Relaxed structures: amorphous SiO2/HfO2 with an oxide layer of 75% Dy and 25% In

Each slab has the added oxide between SiO2 below and HfO2 above. Learned potentials melted, quenched and relaxed it. DFT then relaxed only its middle, for up to 12 steps.

A slab (Dy6Hf24In2O108Si24), relaxed in r2SCAN:
164
Lattice="10.5 0 0 0 10.5 0 0 0 29" pbc="T T F"
O 0.125 0.099 5.124
O 0.422 7.996 5.182
O 2.744 9.601 5.331
O 8.546 9.056 5.428
O 8.246 1.367 5.549
Si 1.164 9.407 5.59
O 7.656 3.997 5.733
O 8.871 6.288 5.691
Si 9.131 0.048 5.831
Si 9.46 7.758 5.912
O 4.395 0.877 6.281
O 6.388 6.367 6.268
O 4.925 8.612 6.346
Si 7.792 2.586 6.538
Si 7.702 5.45 6.467
Si 3.871 9.848 6.516
O 3.899 6.18 6.989
Si 5.206 7.167 7.029
O 3.931 3.467 7.092
O 6.352 2.299 7.192
O 1.158 9.436 7.202
Si 4.771 2.083 7.324
O 9.624 7.905 7.547
O 9.299 10.493 7.46
O 8.867 2.793 7.75
Si 3.706 4.853 7.924
Si 10.282 9.322 8.008
O 7.91 5.144 8.073
O 3.472 9.816 8.104
O 2.251 5.004 8.623
O 5.641 7.363 8.594
O 4.45 1.598 8.837
Si 8.786 3.986 8.86
O 4.795 4.938 9.123
O 10.244 4.517 9.284
Si 3.686 0.263 9.437
O 0.086 9.336 9.569
Si 1.195 4.975 9.801
Si 5.191 6.368 9.804
O 2.156 0.459 10.005
O 7.875 3.719 10.157
O 1.222 6.439 10.5
O 3.883 7.01 10.54
Si 1.068 9.95 10.696
O 4.583 10.157 10.69
O 1.847 3.948 10.835
O 6.428 6.02 10.782
Si 7.319 4.749 11.275
Si 2.434 7.189 11.271
O 1.98 8.765 11.38
O 10.49 0.054 11.748
O 8.616 5.35 12.037
O 0.074 2.584 12.183
Si 1.607 3.133 12.172
Si 5.165 10.353 12.213
O 5.717 1.375 12.299
O 6.429 3.879 12.282
O 2.597 1.905 12.397
O 6.332 9.217 12.613
O 2.607 6.736 12.809
Si 10.338 1.162 12.928
Si 5.66 2.761 13.128
O 1.706 4.043 13.534
O 4.108 10.256 13.468
Si 8.723 5.688 13.616
O 8.917 1.525 13.732
O 4.375 3.392 13.817
O 7.715 7.007 13.808
Si 6.497 8.124 13.855
O 5.071 7.342 14.029
In 3.155 8.532 13.983
O 0.801 0.648 14.119
O 10.163 6.126 14.173
O 8.403 4.249 14.38
In 2.583 2.018 14.466
O 6.555 2.436 14.518
Hf 1.812 5.734 14.57
Si 8.179 2.663 14.678
O 1.576 7.759 14.962
O 6.528 8.832 15.349
O 3.628 5.779 15.747
Dy 4.983 3.949 15.95
O 4.045 1.905 15.992
O 3.836 8.933 16.019
Dy 5.186 0.125 16.063
Dy 10.275 0.775 16.149
O 1.376 2.329 16.134
Dy 10.265 7.424 16.082
O 8.489 2.204 16.181
O 6.428 5.65 16.188
Hf 5.077 7.263 16.191
O 9.355 9.29 16.233
O 1.136 5.396 16.419
O 6.542 0.515 17.747
O 1.257 0.096 17.816
O 6.28 3.64 17.807
O 6.339 7.522 17.827
Dy 2.606 1.969 17.877
O 3.639 4.034 17.885
Hf 2.439 5.729 17.914
O 8.992 7.019 17.91
O 1.192 7.573 17.909
O 3.951 0.139 18.041
Hf 7.459 5.556 17.963
O 3.815 7.3 18.007
Dy 7.919 9.165 17.969
O 8.841 3.998 18.138
O 9.145 0.615 18.154
Hf 7.764 2.181 18.33
Hf 2.522 9.09 18.392
O 0.917 2.276 19.324
O 1.035 5.414 19.31
Hf 4.984 3.849 19.546
Hf 0.017 0.389 19.584
Hf 5.27 0.377 19.591
Hf 10.207 3.909 19.634
O 6.288 5.592 19.563
Hf 10.322 7.335 19.561
Hf 5.191 7.414 19.607
O 6.334 2.123 19.8
O 6.303 9.166 19.751
O 9.128 9.04 19.879
O 1.141 9.138 19.887
O 3.8 2.146 19.958
O 3.778 5.618 20.004
O 3.772 9.029 20.027
O 8.979 2.183 20.073
O 9.092 5.694 20.115
O 4.935 0.375 21.677
O 10.188 0.376 21.689
O 4.936 3.882 21.682
O 10.187 3.878 21.69
O 4.935 7.374 21.679
O 10.188 7.373 21.689
O 2.409 0.375 21.875
O 7.66 0.376 21.879
O 2.406 3.878 21.869
O 7.661 3.877 21.879
O 2.405 7.372 21.875
O 7.659 7.376 21.881
Hf 3.525 2.127 22.157
Hf 8.778 2.126 22.169
Hf 3.526 5.626 22.162
Hf 8.777 5.628 22.173
Hf 3.523 9.124 22.159
Hf 8.775 9.126 22.171
Hf 0.943 0.374 23.27
Hf 6.186 0.375 23.263
Hf 0.944 3.875 23.27
Hf 6.189 3.876 23.267
Hf 0.941 7.373 23.273
Hf 6.185 7.375 23.267
O 4.893 2.127 23.631
O 10.147 2.126 23.644
O 4.891 5.634 23.64
O 10.145 5.631 23.649
O 4.892 9.127 23.632
O 10.148 9.127 23.642
O 2.09 2.128 23.686
O 7.334 2.126 23.691
O 2.09 5.621 23.693
O 7.333 5.624 23.695
O 2.091 9.123 23.692
O 7.334 9.126 23.695

A slab (Dy6Hf24In2O108Si24), relaxed in r2SCAN:
164
Lattice="10.5 0 0 0 10.5 0 0 0 29" pbc="T T F"
O 7.008 1.477 5.223
O 7.602 4.289 5.256
O 7.91 9.407 5.308
O 3.692 1.853 5.423
O 3.615 4.779 5.523
O 8.846 6.849 5.481
O 2.352 7.379 5.598
O 5.194 10.15 5.627
O 0.074 8.82 5.831
O 2.514 9.981 5.925
Si 6.789 10.482 5.867
Si 7.038 2.917 5.992
Si 9.007 8.393 6.034
Si 7.943 5.652 6.128
Si 3.836 0.393 6.177
Si 3.943 3.288 6.177
Si 2.973 6.073 6.346
Si 1.629 8.667 6.319
O 6.534 6.389 6.44
O 5.534 3.272 6.533
O 1.665 5.462 7.097
O 8.116 2.613 7.159
O 2.869 3.189 7.407
O 4.109 6.675 7.352
O 8.678 5.124 7.492
O 6.96 10.434 7.488
O 8.649 8.45 7.632
O 0.127 3.354 7.711
O 3.984 0.674 7.782
Si 5.672 6.67 7.772
Si 1.584 4.051 7.875
O 1.655 8.47 7.945
Si 9.042 3.619 8.006
Si 7.398 9.168 8.408
O 6.181 8.06 8.467
O 5.913 5.393 8.74
O 1.786 0.148 9.184
Si 3.289 0.74 9.299
Si 1.414 9.103 9.387
O 1.601 4.559 9.457
O 8.806 3.264 9.563
Dy 6.192 1.356 9.848
O 10.371 8.958 9.831
O 7.833 9.611 9.867
O 2.896 2.144 10.025
O 4.496 0.148 10.141
O 3.936 5.32 10.24
O 5.739 3.316 10.251
Si 5.508 4.907 10.265
O 2.43 8.509 10.451
Si 2.471 5.041 10.773
Si 9.17 9.337 10.806
O 0.425 2.412 10.991
Si 9.564 3.271 11.018
Si 2.012 2.365 11.379
O 9.74 4.802 11.522
O 6.173 5.678 11.501
O 9.344 0.233 11.552
O 1.999 6.324 11.646
O 6.703 0.705 11.738
O 2.435 3.839 11.871
Si 2.398 7.88 11.95
O 8.995 8.227 11.977
O 8.498 2.586 12.053
Si 8.146 0.997 12.341
O 2.369 1.275 12.539
O 1.056 8.496 12.688
O 3.74 8.215 12.751
Si 9.61 5.016 13.138
Si 10.092 8.099 13.2
O 8.082 4.881 13.641
Dy 6.281 6.215 13.555
O 10.069 6.514 13.64
O 7.991 0.835 13.901
O 0.099 4.025 13.862
In 4.659 9.815 13.852
O 0.288 0.53 13.991
Si 1.817 0.876 14.054
O 5.969 8.304 14.438
Dy 7.341 2.921 14.496
O 9.594 8.676 14.626
O 2.741 10.181 14.719
O 5.302 1.124 14.81
O 5.535 4.631 14.791
O 2.042 2.147 15.073
In 9.336 0.311 15.447
O 9.159 2.505 15.619
Dy 3.998 3.147 15.72
Hf 0.508 3.419 15.717
O 2.246 4.652 15.798
O 7.681 6.597 15.909
Hf 9.847 7.001 15.95
O 1.375 7.393 16.084
O 7.529 10.078 16.309
O 6.325 2.881 16.445
Hf 6.586 8.29 16.363
O 10.04 5.132 16.738
Hf 6.004 0.871 16.825
Dy 2.055 9.476 16.813
Hf 2.806 6.18 16.997
O 5.009 6.887 16.952
O 0.183 0.2 17.063
Dy 6.363 5.043 17.051
O 5.069 9.502 17.114
O 4.134 1.537 17.396
O 9.5 8.127 17.445
O 4.205 4.511 17.54
O 0.427 2.891 17.715
O 2.948 7.971 18.103
O 7.124 1.286 18.543
O 7.914 4.208 18.571
O 1.792 5.328 18.569
O 6.935 7.993 18.587
Hf 10.056 4.541 18.679
O 2.067 0.119 18.787
Hf 0.359 1.108 18.812
Hf 4.771 8.09 18.89
Hf 3.68 1.174 19.306
Hf 8.834 8.171 19.288
Hf 3.39 4.384 19.396
O 2.333 2.685 19.515
Hf 7.462 2.655 19.743
O 9.735 6.373 19.695
O 9.811 9.928 19.736
O 9.636 2.736 19.817
O 5.045 2.888 19.83
O 4.577 6.24 19.765
O 4.682 9.92 19.814
O 3.336 1.121 21.464
O 8.585 1.104 21.463
O 3.336 4.615 21.457
O 8.586 4.605 21.458
O 3.335 8.123 21.461
O 8.585 8.108 21.462
O 0.615 1.114 21.66
O 5.865 1.112 21.657
O 0.615 4.612 21.659
O 5.865 4.612 21.653
O 0.613 8.117 21.661
O 5.865 8.115 21.655
Hf 4.75 2.863 21.942
Hf 10.001 2.861 21.945
Hf 4.753 6.364 21.939
Hf 10.003 6.361 21.944
Hf 4.748 9.864 21.946
Hf 9.999 9.864 21.948
Hf 7.334 1.107 23.048
Hf 2.09 4.615 23.046
Hf 7.338 4.607 23.043
Hf 2.087 8.118 23.048
Hf 7.336 8.108 23.046
Hf 2.086 1.117 23.051
O 3.383 2.87 23.419
O 8.63 2.856 23.416
O 3.386 6.367 23.412
O 8.635 6.352 23.416
O 3.381 9.868 23.421
O 8.63 9.853 23.422
O 0.94 2.866 23.476
O 6.189 2.86 23.47
O 0.945 6.366 23.47
O 6.192 6.361 23.467
O 0.938 9.869 23.477
O 6.188 9.86 23.474

A slab (Dy6Hf24In2O108Si24), relaxed in r2SCAN:
164
Lattice="10.5 0 0 0 10.5 0 0 0 29" pbc="T T F"
O 0.666 5.363 5.313
O 9.705 2.914 5.395
O 2.442 7.147 5.682
O 10.183 0.298 5.822
O 4.953 0.424 5.753
O 7.594 1.298 5.833
O 0.193 8.203 5.919
O 2.316 9.972 5.919
Si 10.303 4.247 6.128
Si 0.956 6.766 6.136
Si 9.18 1.547 6.171
O 4.221 5.457 6.161
O 5.508 2.968 6.288
Si 6.073 1.426 6.435
O 6.653 5.391 6.426
O 4.506 8.368 6.381
Si 0.749 9.684 6.385
Si 3.874 9.891 6.456
O 9.153 5.271 6.587
Si 3.725 6.947 6.618
Si 5.353 4.503 6.805
O 0.578 3.699 7.449
Si 7.882 5.614 7.431
O 0.909 6.389 7.735
O 9.308 1.839 7.77
O 6.154 0.969 8.001
O 0.769 9.697 8.018
O 3.804 10.355 8.02
O 7.91 7.113 8.082
O 3.369 6.848 8.214
O 5.13 4.514 8.426
Si 10.492 2.656 8.545
O 7.689 4.542 8.653
O 1.204 1.643 8.923
Si 2.011 6.292 8.921
Si 4.909 0.551 8.97
O 4.182 2.104 9.299
O 2.671 4.662 9.323
Si 0.913 0.12 9.381
Si 4.062 3.76 9.463
Si 7.776 7.199 9.743
O 10.005 3.391 9.852
Si 6.709 4.652 10.046
O 6.513 6.276 10.179
O 7.479 8.719 10.171
O 5.291 10.191 10.244
O 10.01 0.056 10.253
O 1.664 6.934 10.325
O 2.102 10.486 10.488
O 9.07 6.631 10.589
O 5.156 4.057 10.686
Si 6.602 9.729 11.083
O 7.515 0.6 11.212
O 7.569 3.955 11.182
O 1.514 2.574 11.41
Si 10.495 3.142 11.369
Si 9.138 0.515 11.562
Si 2.224 1.109 11.735
O 9.518 2.023 12.045
O 10.383 4.605 12.025
Si 9.615 6.032 12.004
Si 1.932 6.857 11.95
O 3.753 1.342 12.188
Dy 6.205 2.831 12.461
O 2.685 5.575 12.477
O 0.341 7.059 12.486
O 2.553 8.245 12.501
O 6.188 9.126 12.519
O 9.185 9.967 12.787
O 1.361 0.54 12.953
O 8.52 6.009 13.178
In 4.386 8.598 13.52
Dy 0.682 9.187 13.548
O 6.104 1.13 13.822
O 4.63 3.352 13.986
O 7.245 3.801 14.151
In 3.721 5.167 14.225
Hf 4.021 1.342 14.268
O 4.945 6.858 14.339
Si 8.301 4.982 14.442
Dy 7.472 10.055 14.425
O 3.47 9.97 14.657
O 9.612 4.373 15.128
O 2.463 1.938 15.338
O 1.376 8.654 15.542
O 9.363 9.183 15.492
O 7.695 5.903 15.642
Dy 0.801 3.247 15.801
O 2.283 5.028 15.787
O 6.112 8.899 15.757
Dy 6.063 3.144 16.05
O 4.995 5.109 16.124
O 4.877 1.261 16.22
Hf 5.989 6.887 16.24
O 7.585 0.866 16.291
Si 10.491 8.296 16.291
O 0.199 1.2 16.561
O 10.158 6.773 16.567
Dy 2.263 0.185 16.699
Hf 9.166 0.227 17.389
Hf 5.821 10.401 17.366
Hf 3.271 5.364 17.455
Hf 8.966 5.387 17.494
O 7.607 3.753 17.579
O 4.512 6.994 17.691
O 0.176 9.105 17.73
O 3.994 3.572 17.774
O 0.202 4.016 17.758
O 7.216 6.618 17.928
O 3.975 9.678 17.873
O 7.588 9.465 18.024
O 2.161 1.505 18.638
O 2.207 6.703 18.737
O 5.858 1.389 18.784
O 9.18 1.453 18.928
O 9.422 6.537 19.127
Hf 3.824 8.179 19.219
Hf 3.898 2.464 19.343
Hf 0.476 2.733 19.282
Hf 7.433 2.76 19.347
Hf 0.506 7.793 19.388
Hf 7.664 7.966 19.351
O 5.732 8.708 19.785
O 2.24 3.732 19.861
O 5.706 3.699 19.894
O 9.181 3.794 19.879
O 9.332 8.992 19.909
O 2.128 9.052 19.864
O 0.468 2.563 21.485
O 3.971 2.561 21.48
O 7.469 2.565 21.48
O 0.476 7.814 21.467
O 3.971 7.812 21.478
O 7.47 7.814 21.471
O 0.476 5.088 21.669
O 3.973 5.088 21.67
O 7.474 5.092 21.668
O 0.474 10.343 21.664
O 3.975 10.339 21.677
O 7.472 10.342 21.671
Hf 9.223 9.229 21.95
Hf 2.224 3.973 21.964
Hf 5.723 3.974 21.959
Hf 9.222 3.977 21.965
Hf 2.223 9.225 21.956
Hf 5.724 9.226 21.961
Hf 0.472 1.308 23.065
Hf 3.974 1.311 23.066
Hf 7.473 1.313 23.064
Hf 0.476 6.565 23.053
Hf 3.975 6.559 23.061
Hf 7.474 6.564 23.056
O 2.223 2.605 23.44
O 5.721 2.606 23.435
O 9.216 2.609 23.442
O 2.218 7.857 23.431
O 5.727 7.854 23.433
O 9.225 7.86 23.421
O 2.22 0.163 23.484
O 5.726 0.163 23.492
O 9.225 0.165 23.481
O 2.226 5.415 23.485
O 5.724 5.413 23.484
O 9.225 5.42 23.483

A slab (Dy6Hf24In2O108Si24), relaxed in r2SCAN:
164
Lattice="10.5 0 0 0 10.5 0 0 0 29" pbc="T T F"
O 9.567 7.525 5.111
O 6.724 8.22 5.089
O 1.742 6.793 5.566
O 4.538 7.1 5.61
Si 8.147 7.855 5.879
Si 5.357 8.448 6.028
Si 0.199 6.823 6.089
O 7.968 3.675 6.259
O 10.166 5.298 6.338
Si 3.17 6.574 6.339
O 4.016 9.436 6.37
O 5.403 3.307 6.539
O 6.979 1.038 6.551
O 3.407 5.007 6.59
O 7.877 6.436 6.723
O 8.493 9.266 6.661
Si 6.842 2.643 6.887
Si 8.683 5.002 6.945
O 6.141 8.973 7.385
Si 7.304 10.127 7.372
Si 4.506 4.257 7.506
O 0.11 7.643 7.491
O 3.148 7.397 7.743
Si 3.329 9.028 7.818
O 1.824 9.548 8.068
O 5.345 5.358 8.419
O 6.963 2.756 8.497
O 3.683 3.305 8.517
O 8.854 4.557 8.518
Si 0.592 8.653 8.655
O 7.638 0.006 8.899
O 9.391 1.949 9.144
O 4.172 9.455 9.134
O 10.077 9.801 9.138
Si 8.368 3.219 9.284
Si 9.05 0.397 9.614
O 0.937 7.697 9.911
Si 5.519 5.386 10.034
Si 3.752 3.034 10.116
O 3.736 1.424 10.229
O 7.096 5.846 10.271
Si 3.877 10.342 10.464
O 5.086 3.887 10.577
O 8.396 3.746 10.839
O 4.726 6.513 10.866
O 2.488 3.54 10.997
O 9.1 0.124 11.193
O 9.666 6.208 11.217
Si 8.28 5.328 11.287
Si 0.614 6.968 11.306
O 5.222 10.154 11.278
O 2.657 9.751 11.375
O 1.763 5.925 11.701
O 7.144 1.159 12.34
Si 2.091 4.45 12.29
In 6.01 7.079 12.297
O 0.742 8.183 12.455
Si 6.19 10.35 12.501
Si 8.729 0.819 12.601
O 6.982 8.903 12.573
O 7.614 5.686 12.726
O 9.875 1.912 12.798
Si 2.015 9.28 12.78
O 0.742 3.991 13.056
O 3.345 4.455 13.311
O 1.295 10.358 13.72
O 3.053 8.472 13.779
Si 10.144 3.123 13.868
O 5.518 10.383 13.966
O 8.691 10.413 13.964
O 8.623 3.492 14.27
O 5.651 7.28 14.285
O 5.448 3.114 14.545
Si 3.959 3.699 14.633
Dy 10.261 8.849 14.601
In 8.401 5.541 14.792
O 8.463 7.697 14.763
Hf 6.919 8.921 14.834
O 3.128 2.352 15.022
O 0.166 2.533 15.317
Si 2.913 8.665 15.423
O 10.29 5.414 15.478
Dy 5.078 1.286 15.662
Dy 1.638 1.011 15.876
Dy 8.674 1.522 15.941
O 3.872 4.802 15.868
O 1.403 8.566 15.927
O 3.468 10.162 15.886
Hf 5.234 6.424 16.047
O 7.015 0.1 16.09
O 6.856 5.225 16.154
O 10.127 10.376 16.254
O 3.719 7.71 16.434
O 6.362 8.193 16.623
Dy 0.056 4.288 17.21
O 8.433 3.073 17.506
O 2.022 2.759 17.558
O 5.284 3.136 17.786
O 5.196 0.565 17.888
O 1.841 5.435 17.923
O 1.616 0.193 18.048
O 8.784 5.575 18.028
O 5.121 5.726 18.014
O 8.623 0.596 18.065
Hf 3.467 4.188 18.067
Hf 7.018 4.47 18.098
Hf 6.899 9.775 18.066
Dy 3.587 9.567 18.232
Hf 10.248 9.754 18.262
O 8.46 8.592 18.599
O 0.307 7.938 18.94
O 5.577 8.664 19.065
Hf 1.727 1.739 19.448
O 10.492 2.824 19.35
Hf 5.245 1.823 19.516
Hf 8.695 1.95 19.546
Hf 1.692 6.595 19.52
Hf 8.91 6.828 19.491
O 3.198 7.904 19.482
Hf 5.009 6.906 19.639
O 3.451 2.899 19.656
O 6.988 3.078 19.717
O 6.905 0.446 19.948
O 6.968 5.909 19.873
O 10.396 0.319 19.989
O 3.49 0.413 19.997
O 3.475 5.449 19.993
O 10.456 5.637 20.091
O 1.696 1.55 21.659
O 5.208 1.551 21.656
O 8.701 1.557 21.657
O 1.704 6.799 21.651
O 5.199 6.802 21.654
O 8.7 6.805 21.651
O 1.702 4.27 21.848
O 5.201 4.272 21.844
O 1.699 9.522 21.849
O 8.7 9.527 21.848
O 8.701 4.277 21.852
O 5.2 9.524 21.853
Hf 3.45 0.136 22.139
Hf 6.95 0.142 22.141
Hf 10.45 0.142 22.14
Hf 3.451 5.388 22.135
Hf 6.95 5.391 22.134
Hf 10.452 5.389 22.134
Hf 1.7 2.803 23.242
Hf 5.202 2.805 23.238
Hf 8.7 2.804 23.243
Hf 1.699 8.05 23.237
Hf 5.199 8.051 23.24
Hf 8.699 8.055 23.236
O 3.453 1.508 23.609
O 6.954 1.51 23.617
O 10.448 1.509 23.617
O 3.45 6.756 23.609
O 6.949 6.759 23.608
O 10.452 6.758 23.606
O 3.451 3.95 23.665
O 6.948 3.953 23.663
O 10.451 3.952 23.666
O 3.447 9.198 23.668
O 6.95 9.2 23.666
O 10.448 9.2 23.665

A slab (Dy6Hf24In2O108Si24), relaxed in r2SCAN:
164
Lattice="10.5 0 0 0 10.5 0 0 0 29" pbc="T T F"
O 8.241 4.316 5.077
O 5.349 4.508 5.21
O 0.232 5.026 5.196
O 10.277 2.437 5.599
O 2.716 5.594 5.61
O 0.695 7.567 5.667
Si 9.689 3.949 5.783
O 0.072 10.287 5.845
Si 6.854 4.629 5.892
O 8.18 1.117 6.039
Si 1.188 6.043 6.014
O 2.595 9.152 6.026
Si 3.985 4.705 6.135
O 5.634 1.477 6.259
Si 0.996 9.025 6.333
Si 9.772 1.103 6.397
O 3.477 3.138 6.374
O 6.851 6.189 6.402
O 5.046 8.304 6.838
Si 7.044 1.832 6.954
O 6.988 3.467 7.043
Si 4.295 1.884 7.071
Si 3.743 9.258 7.175
Si 5.669 6.847 7.341
O 3.729 0.395 7.388
O 9.613 4.097 7.41
O 4.532 5.652 7.386
O 0.929 5.877 7.625
O 0.747 9.041 7.944
O 9.845 1.242 8.048
O 7.288 1.22 8.45
Si 10.188 5.199 8.448
O 4.702 2.615 8.456
O 3.22 8.6 8.568
O 8.946 6.193 8.733
O 6.398 7.083 8.766
Si 8.713 1.37 9.188
Si 1.698 8.908 9.262
Si 7.724 6.658 9.646
O 8.83 2.892 9.689
O 0.154 4.698 9.907
Si 4.725 2.461 10.069
O 2.048 10.249 10.134
O 0.788 7.98 10.272
O 8.907 0.425 10.447
O 7.173 5.373 10.45
O 4.492 0.899 10.468
O 8.489 7.815 10.516
O 3.358 3.213 10.636
O 6.133 2.997 10.686
Si 9.886 3.525 10.723
O 0.616 2.539 11.081
Si 3.254 0.12 11.18
Si 9.968 7.862 11.298
Si 7.146 4.083 11.402
Si 2.136 2.823 11.626
O 8.773 3.89 11.876
Si 8.668 10.488 12.006
O 9.894 9.324 12.133
O 3.71 9.416 12.082
O 2.504 1.282 12.168
O 7.167 10.093 12.217
O 10.102 6.697 12.364
O 6.958 6.903 12.73
Dy 5.72 8.668 12.68
O 1.918 3.909 12.762
O 6.483 4.307 12.847
O 9.206 1.027 13.124
Dy 0.816 0.316 13.548
Si 6.142 5.757 13.51
O 4.575 5.997 13.576
Dy 9.306 5.898 14.218
O 0.601 2.354 14.416
Si 1.511 3.698 14.36
O 5.18 8.507 14.703
O 0.912 5.121 14.903
O 2.972 3.534 15.029
O 6.894 5.771 14.984
O 7.824 8.902 15.137
O 2.28 10.44 15.191
Dy 8.849 1.976 15.27
Dy 3.509 5.699 15.4
O 10.185 10.203 15.4
O 6.661 2.608 15.53
O 8.863 4.097 15.452
O 2.324 7.572 15.568
O 9.877 7.518 15.707
Hf 3.671 9.091 15.787
Si 9.186 9.025 15.957
Dy 4.513 2.378 16.069
O 4.953 0.247 16.278
In 6.559 7.699 16.267
Hf 7.113 4.273 16.538
O 5.007 4.544 16.683
Hf 0.926 6.999 16.922
O 4.653 7.111 16.898
Hf 1.217 0.368 16.97
O 10.301 1.767 17.035
O 2.634 1.825 17.271
O 7.783 6.148 17.343
O 8.951 9.419 17.506
O 2.506 5.684 17.633
O 0.957 8.808 17.713
O 3.33 9.513 17.741
O 8.025 2.505 17.848
O 6.388 9.041 17.978
Hf 5.034 0.03 18.256
O 4.988 2.13 18.376
Hf 4.67 5.815 18.491
O 0.153 6.194 18.626
O 6.345 4.389 18.809
Hf 9.945 2.218 18.936
O 1.143 0.776 19.054
Hf 2.808 2.222 19.199
Hf 7.908 9.428 19.222
O 1.066 3.459 19.259
Hf 7.81 5.886 19.318
Hf 6.838 2.488 19.417
O 6.057 6.814 19.424
In 2.18 9.127 19.413
Hf 1.714 5.389 19.466
O 6.517 0.475 19.594
O 3.56 4.173 19.735
O 3.186 7.189 19.735
O 9.016 0.638 19.828
O 3.624 0.424 19.868
O 8.764 3.877 19.853
O 8.696 7.639 19.872
O 2.307 2.242 21.482
O 7.557 2.235 21.483
O 2.306 5.737 21.482
O 7.556 5.739 21.482
O 2.305 9.235 21.481
O 7.555 9.238 21.483
O 4.835 2.237 21.68
O 10.087 2.236 21.678
O 4.835 5.738 21.677
O 10.085 5.732 21.679
O 4.836 9.238 21.679
O 10.082 9.235 21.679
Hf 3.723 0.486 21.963
Hf 8.972 0.487 21.965
Hf 3.721 3.987 21.965
Hf 8.971 3.984 21.965
Hf 3.721 7.488 21.964
Hf 8.97 7.484 21.964
Hf 1.059 2.236 23.069
Hf 6.309 2.236 23.069
Hf 1.058 5.734 23.069
Hf 6.307 5.737 23.067
Hf 1.058 9.235 23.066
Hf 6.309 9.237 23.07
O 2.355 0.488 23.434
O 7.606 0.49 23.44
O 2.355 3.989 23.441
O 7.603 3.987 23.437
O 2.356 7.486 23.439
O 7.606 7.487 23.441
O 5.163 0.486 23.494
O 10.414 0.486 23.491
O 5.162 3.988 23.492
O 10.412 3.984 23.495
O 5.164 7.489 23.491
O 10.414 7.484 23.489

A slab (Dy6Hf24In2O108Si24), relaxed in r2SCAN:
164
Lattice="10.5 0 0 0 10.5 0 0 0 29" pbc="T T F"
O 6.974 1.133 5.168
O 4.211 0.313 5.348
O 1.548 0.157 5.392
O 9.504 0.503 5.358
O 8.792 3.213 5.358
Si 8.408 1.641 5.756
O 10.424 8.464 5.886
Si 5.689 0.572 6.019
O 9.564 5.928 6.006
Si 2.854 0.858 6.064
O 3.076 2.492 6.139
Si 0.152 10.073 6.051
Si 8.686 4.574 6.303
O 7.142 5.053 6.285
O 6.045 9.573 6.513
Si 9.586 7.378 6.783
O 4.683 4.481 6.901
O 8.088 7.968 6.882
O 5.433 1.809 7.055
Si 4.251 2.934 7.201
Si 5.97 5.375 7.348
O 8.391 1.663 7.391
O 5.741 6.997 7.427
Si 6.633 8.383 7.426
O 2.651 0.529 7.674
O 0.504 2.255 7.729
O 0.215 10.229 7.687
O 9.149 4.119 7.797
Si 9.465 2.589 8.193
Si 1.196 0.878 8.308
O 10.138 7.206 8.316
O 3.826 2.789 8.74
O 6.43 4.784 8.784
O 6.766 9.087 8.868
O 9.426 2.473 9.789
O 1.098 0.903 9.921
O 1.909 4.135 9.911
Si 0.003 7.013 9.884
Si 3.411 3.6 10.044
Si 6.039 4.478 10.307
O 4.43 4.797 10.408
O 1.61 6.866 10.364
Si 6.202 9.319 10.389
O 5.574 0.341 10.528
O 10.2 5.512 10.502
O 6.2 2.898 10.72
O 9.961 8.268 10.749
Si 10.254 1.472 10.76
O 9.246 0.237 10.901
Si 1.296 5.293 10.921
O 5.057 8.259 10.905
O 3.688 2.42 11.187
O 6.896 5.427 11.23
Si 5.252 1.731 11.307
O 7.442 9.028 11.394
Si 9.008 9.317 11.616
O 0.263 2.071 12.129
O 1.875 4.807 12.33
Si 4.864 7.922 12.514
Dy 1.389 8.889 12.668
O 2.976 0.281 12.79
Si 7.032 5.675 12.835
O 5.303 1.458 12.912
Dy 2.132 2.503 12.953
O 8.583 6.109 12.974
O 3.339 7.586 12.963
O 5.983 6.925 13.113
O 9.622 9.316 13.079
O 5.303 9.35 13.227
Si 4.405 0.207 13.527
O 0.505 7.081 13.516
O 6.633 4.44 13.725
Si 9.714 6.262 14.129
Dy 2.388 5.891 14.435
O 2.7 3.728 14.61
O 0.004 4.9 14.582
O 1.326 9.693 14.612
O 4.405 0.127 15.122
O 8.924 7.005 15.356
Dy 9.974 8.97 15.524
Dy 6.223 9.204 15.552
Dy 6.098 3.791 15.688
O 8.162 10.202 15.709
O 8.156 2.594 15.809
O 4.52 5.44 15.768
In 2.808 9.115 15.858
O 1.335 2.247 16.046
In 9.992 3.498 15.956
O 1.5 7.278 15.978
O 4.492 8.027 15.999
O 4.272 2.602 16.194
Si 2.719 3.208 16.203
O 2.283 4.584 17.077
Hf 8.145 1.032 17.207
O 6.698 5.196 17.374
Hf 4.848 6.503 17.354
O 10.171 10.401 17.352
O 6.167 10.477 17.355
O 9.872 5.146 17.49
O 6.626 7.821 17.473
O 2.787 10.307 17.558
O 6.439 2.463 17.736
O 9.912 7.798 17.692
O 9.843 2.389 17.826
Hf 1.117 6.534 17.865
Hf 8.248 6.519 17.923
Hf 4.694 1.369 17.984
O 2.843 2.363 18.01
Hf 1.108 1.228 18.085
O 3.008 7.323 18.051
O 4.573 5.032 18.882
O 8.162 10.367 19.023
Hf 6.397 9.195 19.147
Hf 6.487 3.914 19.193
Hf 2.858 4.002 19.224
Hf 2.987 9.021 19.238
Hf 9.909 9.236 19.186
Hf 9.841 3.887 19.264
O 1.183 5.128 19.391
O 8.177 5.207 19.436
O 4.643 10.367 19.379
O 1.14 10.338 19.523
O 1.106 7.835 19.592
O 4.821 7.885 19.641
O 8.152 7.856 19.606
O 1.06 2.597 19.691
O 4.741 2.614 19.666
O 8.143 2.721 19.727
O 2.912 3.778 21.32
O 6.423 3.776 21.322
O 9.92 3.778 21.323
O 2.916 9.026 21.314
O 6.424 9.026 21.316
O 9.918 9.027 21.316
O 2.914 1.249 21.514
O 6.42 1.248 21.512
O 9.916 1.25 21.517
O 2.918 6.498 21.515
O 6.416 6.497 21.511
O 9.915 6.497 21.515
Hf 1.166 2.365 21.806
Hf 4.667 2.363 21.799
Hf 8.168 2.367 21.804
Hf 1.166 7.612 21.797
Hf 4.668 7.613 21.799
Hf 8.167 7.614 21.797
Hf 2.915 5.026 22.906
Hf 6.416 5.029 22.905
Hf 9.916 5.027 22.908
Hf 2.916 10.274 22.901
Hf 6.419 10.278 22.901
Hf 9.916 10.274 22.903
O 1.165 0.92 23.332
O 4.667 0.922 23.324
O 8.166 0.924 23.331
O 1.168 3.731 23.282
O 4.663 3.732 23.27
O 8.171 3.732 23.281
O 1.165 6.174 23.329
O 4.668 6.174 23.332
O 8.163 6.176 23.329
O 1.169 8.977 23.271
O 4.668 8.981 23.27
O 8.17 8.981 23.273
